Relaxed surfaces of Pt3Te8 (R-3)

Miller indices refer to the conventional cell with roughly a = 9.5 Å, c = 10.9 Å. A slab's termination, or an adsorbate's site, needn't be the most stable one. Unless it was free, the lattice is the bulk crystal's, which may come from another functional.

A (10-11) slab with H added as an adsorbate (HPt12Te32), relaxed in RPBE with the first 23 atoms held:
45
Lattice="9.3074 0 0 0 9.6158 0 0 0 27.6278" pbc="T T F"
Te 7.334 2.931 6.59
Te 1.038 1.99 6.753
Te 5.615 6.623 6.798
Te 2.991 7.73 6.799
Pt 5.073 4.108 7.506
Te 2.537 4.644 7.772
Te 4.301 1.6 8.104
Te 7.758 9.558 8.346
Te 9.01 6.081 8.4
Pt 6.813 2.324 9.251
Pt 1.894 2.392 9.27
Pt 2.126 7.136 9.296
Pt 6.675 7.239 9.316
Te 0.845 9.564 10.024
Te 8.985 3.68 10.111
Te 5.598 4.811 10.137
Te 4.392 8.289 10.231
Te 6.538 1.219 11.704
Te 3.061 2.458 11.732
Te 1.834 6.011 11.716
Te 7.831 7.232 11.843
Pt 8.877 0.009 12.539
Pt 4.143 4.799 12.588
Te 5.177 7.194 13.274
Te 0.638 2.357 13.38
Te 6.474 3.589 13.437
Te 1.87 8.402 13.421
Te 8.608 6.101 14.889
Te 7.339 0.026 15
Te 4.006 1.131 14.992
Te 2.87 4.858 15.111
Pt 1.803 2.416 15.837
Pt 6.334 7.19 15.796
Pt 1.577 7.255 15.82
Pt 6.153 2.487 15.898
Te 3.998 8.329 16.744
Te 5.251 4.892 16.778
Te 8.708 3.237 16.985
Te 1.218 0.11 17.265
Pt 7.984 0.723 17.674
Te 0.709 6.687 18.321
Te 7.391 7.776 18.307
Te 2.605 2.824 18.382
Te 5.474 1.79 18.464
H 8.21 1.073 19.194

A (10-11) slab with H added as an adsorbate (HPt12Te32), relaxed in RPBE with the first 23 atoms held:
45
Lattice="9.3074 0 0 0 9.6158 0 0 0 27.6278" pbc="T T F"
Te 7.334 2.931 6.59
Te 1.038 1.99 6.753
Te 5.615 6.623 6.798
Te 2.991 7.73 6.799
Pt 5.073 4.108 7.506
Te 2.537 4.644 7.772
Te 4.301 1.6 8.104
Te 7.758 9.558 8.346
Te 9.01 6.081 8.4
Pt 6.813 2.324 9.251
Pt 1.894 2.392 9.27
Pt 2.126 7.136 9.296
Pt 6.675 7.239 9.316
Te 0.845 9.564 10.024
Te 8.985 3.68 10.111
Te 5.598 4.811 10.137
Te 4.392 8.289 10.231
Te 6.538 1.219 11.704
Te 3.061 2.458 11.732
Te 1.834 6.011 11.716
Te 7.831 7.232 11.843
Pt 8.877 0.009 12.539
Pt 4.143 4.799 12.588
Te 5.204 7.19 13.284
Te 0.686 2.35 13.382
Te 1.909 8.375 13.401
Te 6.379 3.529 13.51
Te 8.645 6.05 14.864
Te 4.083 1.021 15.137
Te 7.695 9.571 15.071
Te 2.959 4.826 15.163
Pt 6.411 7.23 15.749
Pt 1.832 2.372 15.84
Pt 1.604 7.205 15.817
Pt 6.374 2.128 15.912
H 5.85 5.793 16.142
Te 4.058 8.213 16.743
Te 8.709 3.12 16.945
Te 1.163 0.043 17.216
Pt 7.978 0.619 17.851
Te 5.346 3.548 17.96
Te 2.551 3.159 18.31
Te 0.759 6.505 18.286
Te 7.453 7.672 18.329
Te 6.199 1.438 19.586

A (10-11) slab with O added as an adsorbate (OPt12Te32), relaxed in RPBE with the first 23 atoms held:
45
Lattice="9.3074 0 0 0 9.6158 0 0 0 27.6278" pbc="T T F"
Te 7.334 2.931 6.59
Te 1.038 1.99 6.753
Te 5.615 6.623 6.798
Te 2.991 7.73 6.799
Pt 5.073 4.108 7.506
Te 2.537 4.644 7.772
Te 4.301 1.6 8.104
Te 7.758 9.558 8.346
Te 9.01 6.081 8.4
Pt 6.813 2.324 9.251
Pt 1.894 2.392 9.27
Pt 2.126 7.136 9.296
Pt 6.675 7.239 9.316
Te 0.845 9.564 10.024
Te 8.985 3.68 10.111
Te 5.598 4.811 10.137
Te 4.392 8.289 10.231
Te 6.538 1.219 11.704
Te 3.061 2.458 11.732
Te 1.834 6.011 11.716
Te 7.831 7.232 11.843
Pt 8.877 0.009 12.539
Pt 4.143 4.799 12.588
Te 5.199 7.188 13.288
Te 0.631 2.348 13.392
Te 6.507 3.594 13.416
Te 1.861 8.404 13.438
Te 7.459 0.048 15.027
Te 3.975 1.158 15.002
Te 8.597 6.152 14.972
Te 2.89 4.85 15.089
Pt 1.77 2.419 15.837
Pt 6.19 2.465 15.845
Pt 1.606 7.226 15.845
Pt 6.316 7.233 15.837
Te 3.993 8.361 16.714
Te 5.267 4.851 16.771
Te 8.736 3.15 17.113
Te 1.207 0.12 17.493
Pt 7.99 0.641 17.783
Te 2.4 2.922 18.391
Te 1.214 6.745 18.429
Te 7.036 7.924 18.401
Te 5.66 1.809 18.464
O 8.562 6.668 18.863

A (10-11) slab with O added as an adsorbate (OPt12Te32), relaxed in RPBE with the first 23 atoms held:
45
Lattice="9.3074 0 0 0 9.6158 0 0 0 27.6278" pbc="T T F"
Te 7.334 2.931 6.59
Te 1.038 1.99 6.753
Te 5.615 6.623 6.798
Te 2.991 7.73 6.799
Pt 5.073 4.108 7.506
Te 2.537 4.644 7.772
Te 4.301 1.6 8.104
Te 7.758 9.558 8.346
Te 9.01 6.081 8.4
Pt 6.813 2.324 9.251
Pt 1.894 2.392 9.27
Pt 2.126 7.136 9.296
Pt 6.675 7.239 9.316
Te 0.845 9.564 10.024
Te 8.985 3.68 10.111
Te 5.598 4.811 10.137
Te 4.392 8.289 10.231
Te 6.538 1.219 11.704
Te 3.061 2.458 11.732
Te 1.834 6.011 11.716
Te 7.831 7.232 11.843
Pt 8.877 0.009 12.539
Pt 4.143 4.799 12.588
Te 5.169 7.229 13.235
Te 0.649 2.33 13.441
Te 6.483 3.579 13.42
Te 1.886 8.421 13.392
Te 8.636 6.099 14.834
Te 3.983 1.124 15.05
Te 7.492 0.024 15.103
Te 2.765 4.8 15.073
Pt 1.611 7.243 15.793
Pt 6.392 7.227 15.764
Pt 6.141 2.466 15.885
Pt 1.754 2.315 15.967
Te 5.21 4.969 16.629
Te 4.059 8.283 16.71
Te 8.602 2.937 17.156
Te 1.141 9.585 17.318
Pt 8.017 0.344 17.957
Te 0.859 6.412 18.259
Te 7.533 7.409 18.376
Te 5.466 2.23 18.488
Te 2.646 2.755 18.503
O 5.987 0.39 18.784

A (10-11) slab with O added as an adsorbate (OPt12Te32), relaxed in RPBE with the first 23 atoms held:
45
Lattice="9.3074 0 0 0 9.6158 0 0 0 27.6278" pbc="T T F"
Te 7.334 2.931 6.59
Te 1.038 1.99 6.753
Te 5.615 6.623 6.798
Te 2.991 7.73 6.799
Pt 5.073 4.108 7.506
Te 2.537 4.644 7.772
Te 4.301 1.6 8.104
Te 7.758 9.558 8.346
Te 9.01 6.081 8.4
Pt 6.813 2.324 9.251
Pt 1.894 2.392 9.27
Pt 2.126 7.136 9.296
Pt 6.675 7.239 9.316
Te 0.845 9.564 10.024
Te 8.985 3.68 10.111
Te 5.598 4.811 10.137
Te 4.392 8.289 10.231
Te 6.538 1.219 11.704
Te 3.061 2.458 11.732
Te 1.834 6.011 11.716
Te 7.831 7.232 11.843
Pt 8.877 0.009 12.539
Pt 4.143 4.799 12.588
Te 0.633 2.347 13.423
Te 5.196 7.156 13.38
Te 1.892 8.43 13.4
Te 6.485 3.606 13.471
Te 8.565 6.083 14.92
Te 7.394 9.597 14.905
Te 4.012 1.169 15.017
Te 2.717 4.916 14.985
Pt 1.563 7.313 15.8
Pt 1.806 2.44 15.873
Pt 6.26 2.399 15.888
Pt 6.34 7.156 15.88
Te 4.057 8.346 16.762
Te 8.737 3.206 17.013
Te 5.406 4.712 17.079
Te 1.186 0.107 17.255
Pt 7.966 0.623 17.519
Te 2.79 3.362 18.206
Te 0.787 6.573 18.265
Te 7.436 7.76 18.315
Te 5.589 1.351 18.371
O 6.499 4.801 18.592
